Relaxed structures from a DFT study of these cases:
- B2H6 adsorbed on Si0.5Ge0.5(100)-(2×1), with one Cl on each dimer atom
- the reaction Cl* + B2H6 → H* + B2H5Cl on Si0.5Ge0.5(100)-(2×1), with one Cl on each dimer atom
- the reaction B2H6 → B2H5* + H* on Si0.5Ge0.5(100)-(2×1), with one Cl on each dimer atom

They can include metastable forms and reference structures, such as a clean host or a free molecule. Learned potentials proposed many of the starting structures, and made any amorphous part.

A slab (B2Cl8Ge28H22Si28), relaxed in r2SCAN+rVV10 with the first 32 atoms held:
88
Lattice="11.0667 0 0 0 11.0667 0 0 0 30" pbc="T T F"
H 3.596 0.844 6.008
H 9.13 0.837 6.006
H 4.704 1.918 6.013
H 10.255 1.961 6.027
H 0.814 3.578 6.035
H 6.37 3.603 6.013
H 1.926 4.693 6.019
H 7.489 4.716 6.039
H 9.122 6.337 6.039
H 3.593 6.368 6
H 4.722 7.494 6.027
H 10.248 7.492 6.04
H 0.82 9.111 6.042
H 6.348 9.117 6.04
H 1.931 10.231 6.012
H 7.464 10.232 6.009
Ge 2.767 0 6.954
Ge 8.3 0 6.954
Si 0 2.767 6.954
Ge 5.533 2.767 6.954
Ge 2.767 5.533 6.954
Si 8.3 5.533 6.954
Si 0 8.3 6.954
Si 5.533 8.3 6.954
Si 1.383 1.383 8.337
Ge 6.917 1.383 8.337
Si 4.15 4.15 8.337
Ge 9.683 4.15 8.337
Si 1.383 6.917 8.337
Si 6.917 6.917 8.337
Ge 4.15 9.683 8.337
Ge 9.683 9.683 8.337
Si 2.725 2.805 9.667
Si 0.047 5.514 9.697
Ge 5.537 5.533 9.717
Ge 2.753 8.28 9.735
Si 8.258 8.301 9.682
Si 5.546 11.047 9.709
Ge 0.001 0.044 9.756
Ge 8.331 2.744 9.78
Ge 4.114 1.383 10.985
Ge 9.659 6.897 10.987
Si 1.366 4.126 11.12
Si 6.937 4.164 11.062
Si 1.399 9.701 11.058
Si 9.714 1.401 11.215
Ge 4.163 6.922 11.208
Ge 6.904 9.664 11.156
Ge 5.537 2.775 12.366
Si 8.28 5.541 12.376
Ge 11.054 8.321 12.365
Si 2.769 11.056 12.372
Si 0.034 2.767 12.564
Ge 2.729 5.491 12.59
Si 5.538 8.305 12.629
Ge 8.337 11.06 12.611
Si 1.435 1.297 13.82
Si 6.969 6.846 13.849
Si 4.102 9.767 13.842
Ge 6.833 1.415 13.923
Ge 4.219 4.099 13.933
Ge 9.654 4.229 13.863
Ge 1.294 6.963 13.918
Si 9.772 9.628 13.893
Si 5.013 0.444 15.121
Ge 3.269 2.182 15.11
Ge 7.761 3.322 15.131
Si 6.039 5.093 15.125
Si 10.548 6.037 15.149
Ge 8.813 7.782 15.089
Ge 2.248 8.879 15.091
Si 0.482 10.608 15.073
Cl 11.062 0.075 16.99
Cl 5.56 5.625 17.042
Cl 5.487 10.993 17.042
Cl 2.72 2.683 17.139
Cl 11.009 5.537 17.077
Cl 8.261 8.333 17.109
Cl 2.753 8.397 17.136
Cl 8.273 2.823 17.172
H 8.283 0.017 18.859
B 9.173 0.004 19.826
H 9.761 1.039 19.813
H 9.741 10.027 19.82
B 7.423 0.015 19.853
H 6.845 1.053 19.86
H 6.844 10.043 19.862
H 8.313 0.021 20.819

A slab (B2Cl8Ge28H22Si28), relaxed in r2SCAN+rVV10 with the first 32 atoms held:
88
Lattice="11.0667 0 0 0 11.0667 0 0 0 30" pbc="T T F"
H 3.596 0.844 6.008
H 9.13 0.837 6.006
H 4.704 1.918 6.013
H 10.255 1.961 6.027
H 0.814 3.578 6.035
H 6.37 3.603 6.013
H 1.926 4.693 6.019
H 7.489 4.716 6.039
H 9.122 6.337 6.039
H 3.593 6.368 6
H 4.722 7.494 6.027
H 10.248 7.492 6.04
H 0.82 9.111 6.042
H 6.348 9.117 6.04
H 1.931 10.231 6.012
H 7.464 10.232 6.009
Ge 2.767 0 6.954
Ge 8.3 0 6.954
Si 0 2.767 6.954
Ge 5.533 2.767 6.954
Ge 2.767 5.533 6.954
Si 8.3 5.533 6.954
Si 0 8.3 6.954
Si 5.533 8.3 6.954
Si 1.383 1.383 8.337
Ge 6.917 1.383 8.337
Si 4.15 4.15 8.337
Ge 9.683 4.15 8.337
Si 1.383 6.917 8.337
Si 6.917 6.917 8.337
Ge 4.15 9.683 8.337
Ge 9.683 9.683 8.337
Si 2.724 2.804 9.668
Si 0.046 5.514 9.697
Ge 5.536 5.533 9.717
Ge 2.752 8.281 9.735
Si 8.258 8.302 9.682
Si 5.546 11.048 9.709
Ge 0.001 0.044 9.757
Ge 8.331 2.743 9.779
Ge 4.113 1.381 10.987
Ge 9.659 6.897 10.986
Si 1.364 4.126 11.12
Si 6.937 4.163 11.06
Si 1.399 9.701 11.06
Si 9.714 1.4 11.216
Ge 4.162 6.923 11.207
Ge 6.904 9.666 11.156
Ge 5.538 2.772 12.367
Si 8.28 5.54 12.372
Ge 11.052 8.321 12.366
Si 2.768 11.056 12.377
Si 0.033 2.766 12.566
Ge 2.727 5.492 12.587
Si 5.536 8.308 12.628
Ge 8.336 11.061 12.614
Si 1.432 1.296 13.825
Si 6.967 6.848 13.842
Si 4.103 9.768 13.849
Ge 6.832 1.415 13.929
Ge 4.215 4.096 13.927
Ge 9.651 4.228 13.861
Ge 1.295 6.964 13.918
Si 9.771 9.628 13.895
Si 5.012 0.446 15.13
Ge 3.268 2.184 15.112
Ge 7.756 3.33 15.131
Si 6.032 5.097 15.114
Si 10.547 6.036 15.145
Ge 8.81 7.779 15.085
Ge 2.247 8.878 15.096
Si 0.479 10.607 15.08
Cl 11.044 0.071 16.994
Cl 5.545 5.63 17.029
Cl 5.496 11.001 17.05
Cl 2.72 2.696 17.139
Cl 10.998 5.545 17.078
Cl 8.256 8.295 17.112
Cl 2.754 8.387 17.139
Cl 8.262 2.878 17.184
H 8.218 5.668 19.028
H 6.766 4.603 19.988
H 9.665 4.614 20.007
B 7.337 5.646 20.002
B 9.087 5.654 20.014
H 6.75 6.68 20.009
H 9.663 6.693 20.031
H 8.204 5.649 20.988

A slab (B2Cl8Ge28H22Si28), relaxed in r2SCAN+rVV10 with the first 32 atoms held:
88
Lattice="11.0667 0 0 0 11.0667 0 0 0 30" pbc="T T F"
H 3.596 0.844 6.008
H 9.13 0.837 6.006
H 4.704 1.918 6.013
H 10.255 1.961 6.027
H 0.814 3.578 6.035
H 6.37 3.603 6.013
H 1.926 4.693 6.019
H 7.489 4.716 6.039
H 9.122 6.337 6.039
H 3.593 6.368 6
H 4.722 7.494 6.027
H 10.248 7.492 6.04
H 0.82 9.111 6.042
H 6.348 9.117 6.04
H 1.931 10.231 6.012
H 7.464 10.232 6.009
Ge 2.767 0 6.954
Ge 8.3 0 6.954
Si 0 2.767 6.954
Ge 5.533 2.767 6.954
Ge 2.767 5.533 6.954
Si 8.3 5.533 6.954
Si 0 8.3 6.954
Si 5.533 8.3 6.954
Si 1.383 1.383 8.337
Ge 6.917 1.383 8.337
Si 4.15 4.15 8.337
Ge 9.683 4.15 8.337
Si 1.383 6.917 8.337
Si 6.917 6.917 8.337
Ge 4.15 9.683 8.337
Ge 9.683 9.683 8.337
Si 2.725 2.804 9.667
Si 0.047 5.513 9.697
Ge 5.536 5.533 9.716
Ge 2.753 8.281 9.735
Si 8.258 8.302 9.681
Si 5.546 11.048 9.71
Ge 0.001 0.044 9.757
Ge 8.331 2.743 9.779
Ge 4.114 1.382 10.987
Ge 9.66 6.898 10.985
Si 1.366 4.125 11.119
Si 6.937 4.163 11.06
Si 1.4 9.702 11.059
Si 9.714 1.4 11.216
Ge 4.163 6.923 11.208
Ge 6.905 9.665 11.156
Ge 5.538 2.773 12.366
Si 8.281 5.54 12.371
Ge 11.053 8.322 12.364
Si 2.769 11.056 12.376
Si 0.035 2.765 12.564
Ge 2.729 5.491 12.587
Si 5.537 8.308 12.629
Ge 8.337 11.06 12.614
Si 1.434 1.295 13.825
Si 6.971 6.847 13.842
Si 4.103 9.767 13.848
Ge 6.832 1.415 13.926
Ge 4.219 4.099 13.93
Ge 9.653 4.227 13.857
Ge 1.295 6.963 13.914
Si 9.774 9.629 13.895
Si 5.013 0.446 15.129
Ge 3.269 2.185 15.111
Ge 7.761 3.325 15.129
Si 6.04 5.095 15.116
Si 10.548 6.035 15.141
Ge 8.813 7.779 15.086
Ge 2.248 8.875 15.093
Si 0.482 10.606 15.081
Cl 11.056 0.069 16.997
Cl 5.569 5.632 17.034
Cl 5.492 10.999 17.049
Cl 2.718 2.706 17.137
Cl 11.005 5.534 17.069
Cl 8.259 8.316 17.106
Cl 2.753 8.37 17.137
Cl 8.27 2.849 17.174
H 2.847 5.507 18.875
H 4.2 4.309 19.822
H 1.31 4.507 19.768
B 1.952 5.506 19.838
B 3.698 5.384 19.87
H 4.347 6.379 19.94
H 1.439 6.577 19.886
H 2.803 5.399 20.833

A slab (B2Cl8Ge28H22Si28), relaxed in r2SCAN+rVV10 with the first 32 atoms held:
88
Lattice="11.0667 0 0 0 11.0667 0 0 0 30" pbc="T T F"
H 3.596 0.844 6.008
H 9.13 0.837 6.006
H 4.704 1.918 6.013
H 10.255 1.961 6.027
H 0.814 3.578 6.035
H 6.37 3.603 6.013
H 1.926 4.693 6.019
H 7.489 4.716 6.039
H 9.122 6.337 6.039
H 3.593 6.368 6
H 4.722 7.494 6.027
H 10.248 7.492 6.04
H 0.82 9.111 6.042
H 6.348 9.117 6.04
H 1.931 10.231 6.012
H 7.464 10.232 6.009
Ge 2.767 0 6.954
Ge 8.3 0 6.954
Si 0 2.767 6.954
Ge 5.533 2.767 6.954
Ge 2.767 5.533 6.954
Si 8.3 5.533 6.954
Si 0 8.3 6.954
Si 5.533 8.3 6.954
Si 1.383 1.383 8.337
Ge 6.917 1.383 8.337
Si 4.15 4.15 8.337
Ge 9.683 4.15 8.337
Si 1.383 6.917 8.337
Si 6.917 6.917 8.337
Ge 4.15 9.683 8.337
Ge 9.683 9.683 8.337
Si 2.725 2.804 9.668
Si 0.047 5.513 9.697
Ge 5.537 5.532 9.717
Ge 2.753 8.28 9.735
Si 8.258 8.301 9.681
Si 5.546 11.048 9.71
Ge 0.001 0.044 9.757
Ge 8.331 2.743 9.78
Ge 4.113 1.383 10.988
Ge 9.659 6.897 10.986
Si 1.366 4.125 11.12
Si 6.937 4.163 11.062
Si 1.4 9.702 11.058
Si 9.715 1.401 11.216
Ge 4.163 6.922 11.208
Ge 6.905 9.665 11.156
Ge 5.537 2.773 12.369
Si 8.281 5.54 12.375
Ge 11.053 8.321 12.362
Si 2.768 11.056 12.376
Si 0.035 2.765 12.566
Ge 2.73 5.489 12.588
Si 5.538 8.306 12.628
Ge 8.337 11.061 12.612
Si 1.433 1.295 13.828
Si 6.968 6.845 13.846
Si 4.105 9.768 13.845
Ge 6.833 1.415 13.927
Ge 4.219 4.098 13.935
Ge 9.654 4.228 13.863
Ge 1.295 6.962 13.912
Si 9.773 9.629 13.891
Si 5.015 0.444 15.129
Ge 3.27 2.181 15.113
Ge 7.762 3.325 15.132
Si 6.038 5.094 15.125
Si 10.55 6.038 15.145
Ge 8.814 7.779 15.081
Ge 2.249 8.875 15.085
Si 0.482 10.602 15.079
Cl 11.06 0.034 17.006
Cl 5.557 5.629 17.04
Cl 5.497 10.993 17.047
Cl 2.712 2.684 17.14
Cl 11.011 5.561 17.08
Cl 8.269 8.32 17.104
Cl 2.745 8.387 17.133
Cl 8.282 2.841 17.173
H 10.983 8.285 19.025
H 9.611 7.078 19.939
H 1.432 7.25 19.921
B 10.12 8.15 20.007
B 0.802 8.255 19.997
H 9.475 9.145 20.087
H 1.324 9.321 20.069
H 11.004 8.145 20.98

A slab (B2Cl8Ge28H22Si28), relaxed in r2SCAN+rVV10 with the first 32 atoms held:
88
Lattice="11.0667 0 0 0 11.0667 0 0 0 30" pbc="T T F"
H 3.596 0.844 6.008
H 9.13 0.837 6.006
H 4.704 1.918 6.013
H 10.255 1.961 6.027
H 0.814 3.578 6.035
H 6.37 3.603 6.013
H 1.926 4.693 6.019
H 7.489 4.716 6.039
H 9.122 6.337 6.039
H 3.593 6.368 6
H 4.722 7.494 6.027
H 10.248 7.492 6.04
H 0.82 9.111 6.042
H 6.348 9.117 6.04
H 1.931 10.231 6.012
H 7.464 10.232 6.009
Ge 2.767 0 6.954
Ge 8.3 0 6.954
Si 0 2.767 6.954
Ge 5.533 2.767 6.954
Ge 2.767 5.533 6.954
Si 8.3 5.533 6.954
Si 0 8.3 6.954
Si 5.533 8.3 6.954
Si 1.383 1.383 8.337
Ge 6.917 1.383 8.337
Si 4.15 4.15 8.337
Ge 9.683 4.15 8.337
Si 1.383 6.917 8.337
Si 6.917 6.917 8.337
Ge 4.15 9.683 8.337
Ge 9.683 9.683 8.337
Si 2.725 2.805 9.667
Si 0.046 5.514 9.697
Ge 5.537 5.533 9.717
Ge 2.753 8.28 9.735
Si 8.258 8.301 9.682
Si 5.546 11.047 9.709
Ge 0.001 0.044 9.756
Ge 8.331 2.743 9.78
Ge 4.114 1.383 10.985
Ge 9.659 6.897 10.987
Si 1.365 4.126 11.119
Si 6.938 4.164 11.062
Si 1.399 9.701 11.058
Si 9.714 1.4 11.216
Ge 4.164 6.923 11.208
Ge 6.905 9.665 11.156
Ge 5.538 2.774 12.366
Si 8.28 5.54 12.377
Ge 11.052 8.321 12.364
Si 2.769 11.056 12.371
Si 0.033 2.767 12.564
Ge 2.729 5.492 12.587
Si 5.539 8.306 12.629
Ge 8.337 11.06 12.614
Si 1.433 1.295 13.819
Si 6.97 6.846 13.85
Si 4.104 9.769 13.842
Ge 6.833 1.416 13.926
Ge 4.219 4.099 13.929
Ge 9.654 4.228 13.864
Ge 1.295 6.963 13.914
Si 9.773 9.627 13.895
Si 5.014 0.445 15.125
Ge 3.269 2.181 15.103
Ge 7.76 3.326 15.133
Si 6.035 5.094 15.125
Si 10.553 6.035 15.149
Ge 8.815 7.778 15.091
Ge 2.248 8.88 15.084
Si 0.481 10.608 15.076
Cl 11.054 0.067 16.993
Cl 5.543 5.62 17.042
Cl 5.494 11.001 17.045
Cl 2.709 2.68 17.131
Cl 11.028 5.541 17.077
Cl 8.258 8.313 17.111
Cl 2.762 8.401 17.13
Cl 8.275 2.847 17.176
H 2.779 5.539 18.892
H 1.853 4.023 19.888
H 3.926 4.155 19.859
B 2.853 4.666 19.872
B 2.743 6.414 19.874
H 1.672 6.93 19.89
H 3.746 7.053 19.861
H 2.807 5.539 20.853

A slab (B2Cl8Ge28H22Si28), relaxed in r2SCAN+rVV10 with the first 32 atoms held:
88
Lattice="11.0667 0 0 0 11.0667 0 0 0 30" pbc="T T F"
H 3.596 0.844 6.008
H 9.13 0.837 6.006
H 4.704 1.918 6.013
H 10.255 1.961 6.027
H 0.814 3.578 6.035
H 6.37 3.603 6.013
H 1.926 4.693 6.019
H 7.489 4.716 6.039
H 9.122 6.337 6.039
H 3.593 6.368 6
H 4.722 7.494 6.027
H 10.248 7.492 6.04
H 0.82 9.111 6.042
H 6.348 9.117 6.04
H 1.931 10.231 6.012
H 7.464 10.232 6.009
Ge 2.767 0 6.954
Ge 8.3 0 6.954
Si 0 2.767 6.954
Ge 5.533 2.767 6.954
Ge 2.767 5.533 6.954
Si 8.3 5.533 6.954
Si 0 8.3 6.954
Si 5.533 8.3 6.954
Si 1.383 1.383 8.337
Ge 6.917 1.383 8.337
Si 4.15 4.15 8.337
Ge 9.683 4.15 8.337
Si 1.383 6.917 8.337
Si 6.917 6.917 8.337
Ge 4.15 9.683 8.337
Ge 9.683 9.683 8.337
Si 2.725 2.804 9.668
Si 0.047 5.514 9.697
Ge 5.537 5.533 9.717
Ge 2.753 8.281 9.736
Si 8.258 8.301 9.682
Si 5.546 11.048 9.709
Ge 0.001 0.043 9.756
Ge 8.331 2.743 9.78
Ge 4.114 1.382 10.987
Ge 9.66 6.898 10.986
Si 1.365 4.126 11.12
Si 6.937 4.163 11.061
Si 1.399 9.702 11.059
Si 9.715 1.4 11.216
Ge 4.164 6.922 11.208
Ge 6.904 9.665 11.156
Ge 5.538 2.773 12.367
Si 8.281 5.541 12.373
Ge 11.053 8.321 12.366
Si 2.769 11.056 12.375
Si 0.035 2.765 12.565
Ge 2.728 5.491 12.588
Si 5.537 8.308 12.628
Ge 8.337 11.061 12.614
Si 1.435 1.296 13.825
Si 6.969 6.847 13.844
Si 4.103 9.768 13.846
Ge 6.833 1.415 13.928
Ge 4.217 4.097 13.93
Ge 9.653 4.227 13.86
Ge 1.297 6.965 13.916
Si 9.773 9.628 13.896
Si 5.015 0.444 15.128
Ge 3.27 2.181 15.113
Ge 7.759 3.329 15.131
Si 6.035 5.096 15.116
Si 10.551 6.035 15.142
Ge 8.814 7.777 15.087
Ge 2.248 8.879 15.094
Si 0.481 10.608 15.08
Cl 11.048 0.07 16.994
Cl 5.553 5.628 17.033
Cl 5.505 10.993 17.044
Cl 2.72 2.689 17.141
Cl 11.007 5.54 17.074
Cl 8.265 8.289 17.117
Cl 2.753 8.393 17.139
Cl 8.267 2.873 17.183
H 8.264 5.642 19.025
H 6.786 4.615 19.976
H 9.696 4.599 20.027
B 7.372 5.649 19.99
B 9.122 5.641 20.021
H 6.802 6.693 19.986
H 9.704 6.677 20.036
H 8.23 5.63 20.986

A slab (Cl7Ge28H17Si28), relaxed in r2SCAN+rVV10 with the first 32 atoms held:
80
Lattice="11.0667 0 0 0 11.0667 0 0 0 30" pbc="T T F"
H 3.596 0.844 6.008
H 9.13 0.837 6.006
H 4.704 1.918 6.013
H 10.255 1.961 6.027
H 0.814 3.578 6.035
H 6.37 3.603 6.013
H 1.926 4.693 6.019
H 7.489 4.716 6.039
H 9.122 6.337 6.039
H 3.593 6.368 6
H 4.722 7.494 6.027
H 10.248 7.492 6.04
H 0.82 9.111 6.042
H 6.348 9.117 6.04
H 1.931 10.231 6.012
H 7.464 10.232 6.009
Ge 2.767 0 6.954
Ge 8.3 0 6.954
Si 0 2.767 6.954
Ge 5.533 2.767 6.954
Ge 2.767 5.533 6.954
Si 8.3 5.533 6.954
Si 0 8.3 6.954
Si 5.533 8.3 6.954
Si 1.383 1.383 8.337
Ge 6.917 1.383 8.337
Si 4.15 4.15 8.337
Ge 9.683 4.15 8.337
Si 1.383 6.917 8.337
Si 6.917 6.917 8.337
Ge 4.15 9.683 8.337
Ge 9.683 9.683 8.337
Si 2.726 2.805 9.667
Si 0.047 5.513 9.698
Ge 5.536 5.533 9.716
Ge 2.754 8.279 9.734
Si 8.258 8.301 9.682
Si 5.548 11.047 9.71
Ge 0.001 0.043 9.755
Ge 8.329 2.744 9.78
Ge 4.116 1.384 10.984
Ge 9.659 6.898 10.986
Si 1.368 4.126 11.122
Si 6.935 4.165 11.064
Si 1.399 9.699 11.056
Si 9.714 1.4 11.213
Ge 4.164 6.922 11.208
Ge 6.906 9.664 11.16
Ge 5.532 2.777 12.37
Si 8.279 5.544 12.375
Ge 11.049 8.324 12.363
Si 2.77 11.056 12.365
Si 0.036 2.762 12.562
Ge 2.73 5.494 12.593
Si 5.535 8.306 12.632
Ge 8.343 11.058 12.614
Si 1.432 1.283 13.814
Si 4.098 9.77 13.842
Ge 6.833 1.415 13.92
Ge 4.217 4.101 13.944
Ge 9.656 4.229 13.854
Si 6.969 6.847 13.854
Ge 1.293 6.971 13.914
Si 9.788 9.636 13.902
Si 5.014 0.446 15.121
Ge 3.26 2.173 15.101
Ge 7.768 3.321 15.125
Si 6.043 5.091 15.13
Si 10.549 6.036 15.14
Ge 8.819 7.786 15.083
Ge 2.24 8.889 15.094
Si 0.486 10.616 15.101
H 0.161 11.006 16.498
Cl 5.498 11 17.042
Cl 2.641 2.606 17.13
Cl 11.011 5.541 17.07
Cl 5.568 5.616 17.051
Cl 8.298 8.345 17.112
Cl 2.774 8.371 17.13
Cl 8.312 2.817 17.157

A slab (Cl8Ge28H16Si28), relaxed in r2SCAN+rVV10 with the first 32 atoms held:
80
Lattice="11.0667 0 0 0 11.0667 0 0 0 30" pbc="T T F"
H 3.596 0.844 6.008
H 9.13 0.837 6.005
H 4.705 1.918 6.013
H 10.255 1.961 6.027
H 0.814 3.578 6.035
H 6.37 3.603 6.013
H 1.926 4.693 6.019
H 7.489 4.716 6.039
H 9.122 6.337 6.039
H 3.593 6.367 6
H 4.722 7.495 6.027
H 10.248 7.492 6.04
H 0.82 9.111 6.042
H 6.348 9.117 6.04
H 1.931 10.231 6.012
H 7.464 10.232 6.009
Ge 2.767 0 6.954
Ge 8.3 0 6.954
Si 0 2.767 6.954
Ge 5.533 2.767 6.954
Ge 2.767 5.533 6.954
Si 8.3 5.533 6.954
Si 0 8.3 6.954
Si 5.533 8.3 6.954
Si 1.383 1.383 8.337
Ge 6.917 1.383 8.337
Si 4.15 4.15 8.337
Ge 9.683 4.15 8.337
Si 1.383 6.917 8.337
Si 6.917 6.917 8.337
Ge 4.15 9.683 8.337
Ge 9.683 9.683 8.337
Si 2.725 2.805 9.668
Si 0.046 5.514 9.698
Ge 5.537 5.532 9.717
Ge 2.752 8.279 9.736
Si 8.26 8.301 9.681
Si 5.545 11.049 9.709
Ge 0.002 0.042 9.757
Ge 8.33 2.743 9.78
Ge 4.114 1.383 10.986
Ge 9.66 6.9 10.987
Si 1.367 4.127 11.12
Si 6.937 4.164 11.062
Si 1.399 9.701 11.061
Si 9.715 1.399 11.214
Ge 4.164 6.923 11.208
Ge 6.905 9.665 11.155
Ge 5.537 2.775 12.367
Si 8.282 5.541 12.374
Ge 11.053 8.321 12.367
Si 2.77 11.056 12.374
Si 0.035 2.765 12.562
Ge 2.73 5.492 12.589
Si 5.537 8.306 12.628
Ge 8.338 11.059 12.613
Si 1.435 1.297 13.823
Si 6.97 6.847 13.848
Si 4.103 9.767 13.844
Ge 6.833 1.414 13.923
Ge 4.219 4.099 13.934
Ge 9.653 4.226 13.861
Ge 1.296 6.964 13.919
Si 9.773 9.628 13.897
Si 5.015 0.443 15.125
Ge 3.271 2.181 15.111
Ge 7.762 3.321 15.133
Si 6.039 5.093 15.121
Si 10.551 6.032 15.146
Ge 8.815 7.777 15.092
Ge 2.245 8.881 15.091
Si 0.479 10.611 15.08
Cl 11.045 0.069 16.995
Cl 5.552 5.619 17.037
Cl 5.505 10.991 17.042
Cl 2.723 2.689 17.141
Cl 11.017 5.531 17.073
Cl 8.27 8.309 17.119
Cl 2.751 8.402 17.138
Cl 8.28 2.834 17.174

A slab (B2Cl8Ge28H22Si28), relaxed in r2SCAN+rVV10 with the first 32 atoms held:
88
Lattice="11.0667 0 0 0 11.0667 0 0 0 30" pbc="T T F"
H 3.596 0.844 6.008
H 9.13 0.837 6.005
H 4.704 1.918 6.013
H 10.255 1.961 6.027
H 0.814 3.578 6.035
H 6.37 3.603 6.013
H 1.926 4.693 6.019
H 7.489 4.716 6.039
H 9.122 6.337 6.039
H 3.593 6.368 6
H 4.722 7.494 6.027
H 10.248 7.492 6.04
H 0.82 9.111 6.042
H 6.348 9.117 6.04
H 1.931 10.231 6.012
H 7.464 10.232 6.009
Ge 2.767 0 6.954
Ge 8.3 0 6.954
Si 0 2.767 6.954
Ge 5.533 2.767 6.954
Ge 2.767 5.533 6.954
Si 8.3 5.533 6.954
Si 0 8.3 6.954
Si 5.533 8.3 6.954
Si 1.383 1.383 8.337
Ge 6.917 1.383 8.337
Si 4.15 4.15 8.337
Ge 9.683 4.15 8.337
Si 1.383 6.917 8.337
Si 6.917 6.917 8.337
Ge 4.15 9.683 8.337
Ge 9.683 9.683 8.337
Si 2.743 2.804 9.664
Si 0.036 5.524 9.692
Ge 5.534 5.536 9.726
Ge 2.756 8.279 9.739
Si 8.256 8.289 9.682
Si 5.537 11.054 9.711
Ge 0.004 0.04 9.753
Ge 8.329 2.743 9.776
Ge 4.135 1.405 11.015
Ge 9.643 6.885 11.01
Si 1.393 4.156 11.08
Si 6.941 4.161 11.065
Ge 6.866 9.629 11.133
Si 1.404 9.703 11.059
Si 9.712 1.398 11.201
Ge 4.162 6.927 11.226
Ge 5.56 2.807 12.421
Si 8.264 5.514 12.413
Ge 11.054 8.317 12.362
Si 2.779 11.06 12.373
Si 0.087 2.782 12.483
Ge 8.307 11.016 12.54
Ge 2.723 5.501 12.603
Si 5.529 8.294 12.672
Si 1.437 1.333 13.774
Ge 9.775 4.233 13.797
Si 9.729 9.625 13.844
Ge 6.831 1.324 13.896
Si 6.949 6.801 13.904
Ge 1.308 7.009 13.948
Si 4.067 9.771 13.885
Ge 4.228 4.144 13.966
Si 0.378 10.702 14.991
Si 4.987 0.453 15.146
Ge 3.254 2.212 15.098
Ge 8.134 2.992 15.06
Si 10.565 6.054 15.143
Ge 8.806 7.777 15.076
Ge 2.124 9.011 15.113
H 7.09 4.142 15.187
Si 5.586 5.531 15.393
Cl 4.373 7.106 16.046
Cl 10.904 0.179 16.885
Cl 8.681 2.616 17.113
Cl 2.642 2.713 17.121
H 5.779 3.365 17.11
B 5.89 4.549 17.142
Cl 10.996 5.547 17.079
Cl 8.251 8.28 17.111
Cl 5.486 11.026 17.069
Cl 2.251 8.891 17.285
H 6.999 4.879 17.738
H 5.054 5.038 18.019
B 6.167 5.307 18.689
H 6.264 6.486 18.765
H 6.258 4.583 19.626
